Relaxed structures: I4/mmm Pt2Si(112) on I41/amd HfSiO4(101)

4 cells of Pt2Si(112) on 3 of HfSiO4(101), with [1-10] along [1-1-1]; the film is strained by +0.3% and −4.3% in the plane and +2.2% along its normal. The learned potential PET-MAD placed the film on the substrate, for up to three pairs of terminations. DFT then relaxed up to 6 Å on each side of the interface, with the rest of the substrate held and the rest of the film rigid, and the same atoms of each slab alone.

The interface (30 Hf, 120 O, 48 Pt and 54 Si atoms), relaxed in r2SCAN+rVV10:
252
Lattice="5.5123 0 0 -0.6751 15.8135 0 0 0 48" pbc="T T F"
O -0.031 1.599 7.37
O 3.131 4.772 7.369
O 1.581 6.87 7.37
O 4.744 10.043 7.369
O 3.194 12.141 7.37
O 0.844 15.314 7.369
Hf 4.502 3.33 7.539
Hf 0.602 8.601 7.539
Hf 2.214 13.872 7.539
O 2.877 2.126 7.829
O 4.489 7.397 7.829
O 0.589 12.668 7.829
Si 0.278 0.205 8.11
Si 1.891 5.476 8.11
Si 3.503 10.747 8.11
O 0.549 4.485 8.187
O 2.162 9.757 8.187
O 3.774 15.028 8.187
Si 2.955 2.187 9.406
Si 4.567 7.458 9.406
Si 0.667 12.729 9.406
O 4.289 3.175 9.553
O 0.389 8.446 9.553
O 2.001 13.717 9.553
O 0.404 0.3 9.789
O 2.016 5.571 9.789
O 3.629 10.842 9.789
O 3.137 0.805 10.217
O 1.688 2.768 10.217
O 4.75 6.077 10.217
O 3.301 8.039 10.217
O 0.85 11.348 10.217
O 4.913 13.31 10.217
Hf 0.305 4.306 10.504
Hf 1.918 9.577 10.504
Hf 3.53 14.848 10.504
Hf 1.39 1.03 11.578
Hf 3.002 6.301 11.578
Hf 4.614 11.572 11.578
O -0.039 2.537 11.927
O 4.026 4.492 11.927
O 1.573 7.808 11.927
O 0.126 9.763 11.927
O 3.186 13.079 11.927
O 1.739 15.034 11.927
O 1.267 5.015 12.19
O 2.879 10.287 12.19
O 4.491 15.558 12.19
O 2.858 2.115 12.681
Si 4.162 3.079 12.701
O 4.47 7.386 12.681
Si 0.262 8.351 12.701
O 0.57 12.657 12.681
Si 1.875 13.622 12.701
O 1.097 0.812 13.823
Si 1.406 5.118 13.803
O 2.71 6.083 13.823
Si 3.018 10.39 13.803
O 4.322 11.354 13.823
Si 4.631 15.661 13.803
O 4.301 3.182 14.313
O 0.401 8.454 14.313
O 2.014 13.725 14.313
O 4.002 0.392 14.6
O 1.545 3.712 14.6
O 0.102 5.663 14.6
O 3.158 8.983 14.6
O 1.714 10.934 14.6
O 4.77 14.255 14.6
Hf 2.55 1.886 14.906
Hf 4.162 7.158 14.906
Hf 0.262 12.429 14.906
Hf 5.306 3.925 16.009
Hf 1.406 9.197 16.009
Hf 3.018 14.468 16.009
O 2.241 0.149 16.315
O 0.798 2.1 16.315
O 3.854 5.42 16.315
O 2.41 7.371 16.315
O -0.046 10.691 16.315
O 4.023 12.642 16.315
O 3.554 2.63 16.602
O 5.167 7.901 16.602
O 1.267 13.172 16.602
Si 0.937 0.693 17.112
O 1.246 5 17.092
Si 2.55 5.965 17.112
O 2.858 10.271 17.092
Si 4.162 11.236 17.112
O 4.47 15.542 17.092
Si 3.693 2.733 18.215
O 4.997 3.697 18.234
Si -0.207 8.004 18.215
O 1.097 8.969 18.234
Si 1.406 13.275 18.215
O 2.71 14.24 18.234
O 1.076 0.797 18.725
O 2.689 6.068 18.725
O 4.301 11.339 18.725
O 3.833 1.326 19.011
O 2.389 3.277 19.011
O -0.067 6.598 19.011
O 4.002 8.548 19.011
O 1.545 11.869 19.011
O 0.102 13.819 19.011
Hf 0.937 4.772 19.318
Hf 2.55 10.043 19.318
Hf 4.162 15.314 19.318
Hf 2.081 1.54 20.421
Hf 3.693 6.811 20.421
Hf -0.207 12.082 20.421
O 0.629 3.034 20.727
O 4.698 4.985 20.727
O 2.241 8.305 20.727
O 0.798 10.256 20.727
O 3.854 13.577 20.727
O 2.41 15.527 20.727
O 0.329 0.244 21.013
O 1.942 5.515 21.013
O 3.554 10.786 21.013
O 3.533 2.614 21.504
Si 4.837 3.579 21.523
O 5.146 7.885 21.504
Si 0.937 8.85 21.523
O 1.246 13.156 21.504
Si 2.55 14.121 21.523
Si 0.469 0.347 22.626
O 1.773 1.312 22.646
Si 2.081 5.618 22.626
O 3.385 6.583 22.646
Si 3.693 10.889 22.626
O 4.997 11.854 22.646
O 1.072 8.954 23.128
O 2.68 14.22 23.148
O 4.96 3.672 23.15
O 4.673 0.893 23.421
O 2.205 4.19 23.389
O 0.774 6.16 23.406
O 3.829 9.479 23.396
O 2.376 11.431 23.399
O -0.066 14.753 23.416
Hf 4.841 7.663 23.722
Hf 3.214 2.381 23.761
Hf 0.939 12.931 23.752
Hf 0.464 4.407 24.822
Hf 2.068 9.697 24.793
Hf 3.687 14.962 24.842
O 1.457 2.583 25.139
O 3.07 7.862 25.065
O 4.724 13.166 25.141
O 2.918 0.645 25.16
O 4.588 5.95 25.151
O 0.645 11.213 25.164
O 0.29 8.491 25.423
O 4.17 3.177 25.549
O 1.982 13.602 25.525
O 2.003 5.431 25.778
O 3.531 10.803 25.81
O 0.308 0.223 25.866
Si 3.254 6.483 25.899
Si 1.622 1.197 25.98
Si 4.853 11.771 25.959
Si 0.497 8.507 27.035
O 0.253 4.168 27.129
O 1.856 9.419 27.051
Si 2.092 13.794 27.141
O 3.409 14.754 27.13
Si 4.425 3.237 27.162
O 3.258 6.649 27.483
O 1.702 1.265 27.577
O 0.551 7.049 27.644
O 4.877 11.83 27.556
O 0.783 14.397 27.834
O 4.598 1.817 27.884
Hf 1.625 5.492 27.926
O 4.828 9.196 27.883
Hf 3.353 10.505 27.944
Hf 0.085 0.051 28.045
O 3.278 4.006 28.099
O 2.302 12.402 28.06
Si 2.318 12.446 29.836
Si 3.401 4.106 29.867
Pt 5.074 9.249 30.108
Pt 4.706 2.145 30.347
Pt 4.692 6.108 30.322
Pt 0.915 14.308 30.278
Si 3.066 8.003 30.369
Pt 3.74 14.189 30.437
Si 3.142 0.328 30.466
Pt 1.98 5.957 30.534
Pt 2.222 10.22 30.548
Pt 1.935 2.328 30.554
Si 0.112 10.171 32.196
Pt 4.026 11.998 32.239
Pt 1.322 12.19 32.298
Si 0.36 2.25 32.424
Pt 4.381 4.167 32.375
Si 0.254 6.134 32.406
Pt 1.604 8.164 32.387
Si -0.233 14.025 32.372
Pt 1.787 0.252 32.494
Pt 4.559 0.255 32.502
Pt 1.667 4.201 32.548
Pt 4.36 8.117 32.484
Si 2.726 12.109 34.344
Si 2.905 8.204 34.444
Pt 1.406 10.148 34.397
Pt 4.211 10.191 34.419
Pt 1.22 14.049 34.444
Si 3.196 0.245 34.481
Pt 1.742 2.212 34.495
Pt 4.513 2.26 34.477
Si 3.071 4.215 34.461
Pt 1.599 6.211 34.476
Pt 4.373 6.197 34.463
Pt 3.999 14.093 34.467
Pt 1.858 0.294 36.502
Pt 4.588 0.262 36.501
Si 0.384 2.253 36.514
Pt 1.69 4.247 36.502
Pt 4.42 4.215 36.501
Si 0.215 6.206 36.514
Pt 1.521 8.2 36.502
Pt 4.251 8.169 36.501
Si 0.046 10.159 36.514
Pt 4.082 12.122 36.501
Pt 1.352 12.154 36.502
Si -0.122 14.113 36.514
Pt 1.755 2.28 38.535
Pt 4.524 2.314 38.539
Pt 1.586 6.233 38.535
Pt 4.355 6.267 38.539
Pt 1.417 10.187 38.535
Pt 4.186 10.221 38.539
Pt 1.248 14.14 38.535
Pt 4.018 14.174 38.539
Si 3.227 0.316 38.622
Si 3.058 4.27 38.622
Si 2.889 8.223 38.622
Si 2.72 12.177 38.622
Pt 4.631 0.32 40.567
Pt 1.853 0.368 40.579
Pt 1.684 4.321 40.579
Pt 4.462 4.274 40.567
Pt 4.293 8.227 40.567
Pt 1.515 8.275 40.579
Pt 1.347 12.228 40.579
Pt 4.125 12.181 40.567
Si 0.398 2.322 40.66
Si 0.229 6.276 40.66
Si 0.06 10.229 40.66
Si -0.108 14.183 40.66

The strained slab of I4/mmm Pt2Si(112) alone (48 Pt and 24 Si atoms), relaxed in r2SCAN+rVV10:
72
Lattice="5.5123 0 0 -0.6751 15.8135 0 0 0 24" pbc="T T F"
Si 3.203 0.237 6.804
Si 3.034 4.19 6.805
Si 2.866 8.144 6.804
Si 2.697 12.097 6.804
Pt 1.762 2.191 6.93
Pt 4.474 2.238 6.933
Pt 1.594 6.144 6.93
Pt 4.305 6.191 6.932
Pt 1.425 10.098 6.93
Pt 4.137 10.145 6.932
Pt 1.256 14.051 6.93
Pt 3.968 14.098 6.932
Pt 4.574 0.235 8.938
Pt 1.835 0.252 8.938
Si 0.364 2.22 8.887
Pt 1.666 4.205 8.938
Pt 4.406 4.188 8.938
Si 0.195 6.173 8.887
Pt 4.237 8.141 8.938
Pt 1.497 8.158 8.938
Si 0.027 10.127 8.887
Pt 1.328 12.112 8.938
Pt 4.068 12.095 8.938
Si -0.142 14.08 8.887
Si 3.204 0.253 10.96
Pt 1.73 2.215 10.974
Pt 4.511 2.244 10.974
Si 3.035 4.206 10.96
Pt 1.561 6.168 10.974
Pt 4.342 6.197 10.974
Si 2.866 8.16 10.96
Pt 1.392 10.122 10.974
Pt 4.173 10.151 10.974
Si 2.698 12.113 10.96
Pt 1.223 14.075 10.974
Pt 4.005 14.104 10.974
Pt 4.569 0.249 13.021
Pt 1.839 0.28 13.023
Si 0.365 2.239 13.035
Pt 1.671 4.234 13.023
Pt 4.401 4.202 13.021
Si 0.196 6.193 13.035
Pt 1.502 8.187 13.023
Pt 4.232 8.156 13.021
Si 0.027 10.146 13.035
Pt 1.333 12.141 13.023
Pt 4.063 12.109 13.021
Si -0.141 14.1 13.035
Si 3.208 0.303 15.142
Pt 1.736 2.267 15.056
Pt 4.505 2.301 15.06
Si 3.039 4.256 15.142
Pt 1.567 6.22 15.056
Pt 4.336 6.254 15.06
Si 2.87 8.21 15.142
Pt 1.398 10.173 15.056
Pt 4.168 10.208 15.06
Si 2.701 12.163 15.142
Pt 1.23 14.127 15.056
Pt 3.999 14.161 15.06
Pt 4.612 0.307 17.088
Pt 1.834 0.355 17.1
Pt 1.665 4.308 17.1
Pt 4.443 4.261 17.088
Pt 4.275 8.214 17.088
Pt 1.497 8.261 17.1
Pt 1.328 12.215 17.1
Pt 4.106 12.167 17.088
Si 0.379 2.309 17.18
Si 0.21 6.263 17.18
Si 0.042 10.216 17.18
Si -0.127 14.169 17.18
